Relaxed surfaces of MoCaBa2O6 (Fm-3m)

Miller indices refer to the conventional cell with roughly a = 8.4 Å. A slab's termination, or an adsorbate's site, needn't be the most stable one. Unless it was free, the lattice is the bulk crystal's, which may come from another functional.

A (100) slab (6 Ba, 3 Ca, 3 Mo and 18 O atoms), relaxed in r2SCAN with the first 10 atoms held:
30
Lattice="5.9332 0 0 0 5.9332 0 0 0 26.4666" pbc="T T F"
Ca 0 0 12.095
O 1.609 1.609 12.095
O 4.324 1.609 12.095
Mo 2.967 2.967 12.095
O 1.609 4.324 12.095
O 4.324 4.324 12.095
O 2.967 2.967 14.015
Ba 2.967 0 14.193
Ba 0 2.967 14.193
O 0 0 14.371
Ca 2.967 2.967 7.754
O 1.319 1.319 7.925
O 4.614 1.319 7.925
O 1.319 4.614 7.925
O 4.614 4.614 7.925
Mo 0 0 8.133
O 0 0 9.93
Ba 2.967 0 9.923
Ba 0 2.967 9.923
O 2.967 2.967 10.122
Mo 0 0 16.309
O 1.356 1.356 16.294
O 4.577 1.356 16.294
O 1.356 4.577 16.294
O 4.577 4.577 16.294
Ca 2.967 2.967 16.365
O 0 0 18.226
Ba 2.967 0 18.23
Ba 0 2.967 18.23
O 2.967 2.967 18.581

A (110) slab (8 Ba, 4 Ca, 4 Mo and 24 O atoms), relaxed in r2SCAN:
40
Lattice="5.9332 0 0 0 8.3909 0 0 0 27.4148" pbc="T T F"
O 1.442 0 8.08
O 4.492 0 8.08
Mo 0 0 9.122
Ca 0 4.195 9.308
O 0 1.941 9.355
O 0 6.45 9.355
Ba 2.967 1.825 9.466
Ba 2.967 6.566 9.466
O 1.665 4.195 10.675
O 4.268 4.195 10.675
O 1.371 0 10.752
O 4.563 0 10.752
Ba 0 2.005 12.132
Ba 0 6.386 12.132
O 2.967 2.28 12.178
Mo 2.967 4.195 12.155
O 2.967 6.111 12.178
Ca 2.967 0 12.352
O 1.573 4.195 13.414
O 4.36 4.195 13.414
O 1.393 0 14.001
O 4.54 0 14.001
Ca 0 4.195 15.062
O 0 1.915 15.237
O 0 6.476 15.237
Mo 0 0 15.26
Ba 2.967 2.19 15.283
Ba 2.967 6.2 15.283
O 1.301 0 16.739
O 4.632 0 16.739
O 1.596 4.195 16.663
O 4.337 4.195 16.663
Ba 0 2.37 17.949
Ba 0 6.021 17.949
Ca 2.967 0 18.107
O 2.967 2.254 18.06
O 2.967 6.136 18.06
Mo 2.967 4.195 18.293
O 1.525 4.195 19.335
O 4.408 4.195 19.335

A (210) slab (12 Ba, 6 Ca, 6 Mo and 36 O atoms), relaxed in r2SCAN:
60
Lattice="8.3909 0 0 -4.1954 9.3813 0 0 0 27.0575" pbc="T T F"
O 0.252 4.025 8.15
Ba 1.825 8.761 8.167
O 1.932 5.998 8.573
O 4.477 1.331 8.871
O -1.805 5.493 8.941
Ca 4.245 5.762 8.91
O -0.233 0.755 9.004
Mo 0.091 5.561 9.061
O -0.058 7.442 9.349
Ba 2.208 2.573 9.59
Ba 6.319 2.78 9.814
O 4.227 7.587 10.048
O 4.06 4.408 10.649
Mo -0.004 0.029 10.674
O 0.294 5.005 10.749
Ca -0.072 9.371 10.673
O 1.863 0.164 10.788
O 2.22 9.222 10.825
O -0.151 1.773 11.486
Ba -2.151 6.622 11.693
Ba 2.197 6.668 11.746
O 4.256 1.958 11.912
O 6.114 3.903 12.399
O 4.229 8.642 12.525
Ca 0.005 3.734 12.614
O 2.3 3.689 12.629
Mo 4.196 3.734 12.551
O -0.148 8.146 12.711
O 4.172 5.565 13.2
Ba 6.351 0.924 13.499
Ba 2.04 0.953 13.558
O 0.023 5.693 13.857
O 4.344 3.111 14.346
Ca 4.19 7.524 14.444
O 1.895 7.568 14.428
O -0.034 2.616 14.533
Mo -0.001 7.524 14.507
O -1.919 7.355 14.658
O -0.061 9.3 15.146
Ba 1.999 4.589 15.312
Ba -2.044 4.635 15.365
O 0.151 0.104 15.571
O 1.975 2.035 16.232
O 6.528 1.712 16.269
O 3.901 6.253 16.308
Mo 0.004 1.848 16.384
Ca 4.267 1.887 16.385
O 0.136 6.849 16.408
O -0.032 3.67 17.01
Ba -2.123 8.478 17.244
Ba 1.987 8.684 17.467
O 4.253 3.815 17.708
Mo 4.104 5.697 17.996
O 0.233 1.121 18.054
Ca -0.049 5.496 18.147
O -2.391 5.764 18.116
O 3.914 0.546 18.186
O 2.263 5.26 18.485
Ba 2.371 2.496 18.89
O 3.944 7.233 18.907

A (111) slab (12 Ba, 6 Ca, 6 Mo and 36 O atoms), relaxed in r2SCAN:
60
Lattice="5.9332 0 0 0 10.2767 0 0 0 30.3334" pbc="T T F"
Ca 0 3.423 8.072
O 0 1.612 9.148
O 1.592 4.343 9.094
O 4.342 4.343 9.094
O 2.967 6.72 9.264
Ba 0 6.973 9.348
O 1.382 9.508 9.3
O 4.552 9.508 9.3
Ba 2.967 1.581 9.442
Mo 2.967 5.181 10.219
Mo 0 10.242 10.229
O 1.348 0.837 11.436
O 4.585 0.837 11.436
O 2.967 3.552 11.352
O 1.576 5.882 11.367
O 4.357 5.882 11.367
O 0 8.696 11.439
Ba 2.967 8.589 11.478
Ba 0 3.388 11.596
Ca 2.967 1.723 12.775
Ca 0 6.842 12.776
Ba 2.967 5.146 13.929
Ba 0 10.268 13.885
O 1.359 2.649 14.063
O 4.575 2.649 14.063
O 0 4.987 14.053
O 1.614 7.77 14.056
O 4.32 7.77 14.056
O 2.967 10.127 14.056
Mo 0 3.426 15.167
Mo 2.967 8.564 15.167
O 0 1.864 16.28
O 1.359 4.202 16.271
O 4.575 4.202 16.271
O 2.967 7 16.277
O 1.614 9.357 16.277
O 4.32 9.357 16.277
Ba 2.967 1.705 16.404
Ba 0 6.86 16.448
Ca 0 0.009 17.557
Ca 2.967 5.128 17.558
Ba 0 3.463 18.738
O 1.348 6.014 18.897
O 4.585 6.014 18.897
O 0 8.432 18.894
Ba 2.967 8.539 18.855
O 1.576 0.969 18.966
O 4.357 0.969 18.966
O 2.967 3.299 18.982
Mo 2.967 1.67 20.114
Mo 0 6.886 20.104
Ba 2.967 5.27 20.891
O 1.382 7.62 21.034
O 4.552 7.62 21.034
Ba 0 10.155 20.986
O 2.967 0.131 21.07
O 1.592 2.508 21.239
O 4.342 2.508 21.239
O 0 5.239 21.185
Ca 0 3.428 22.261
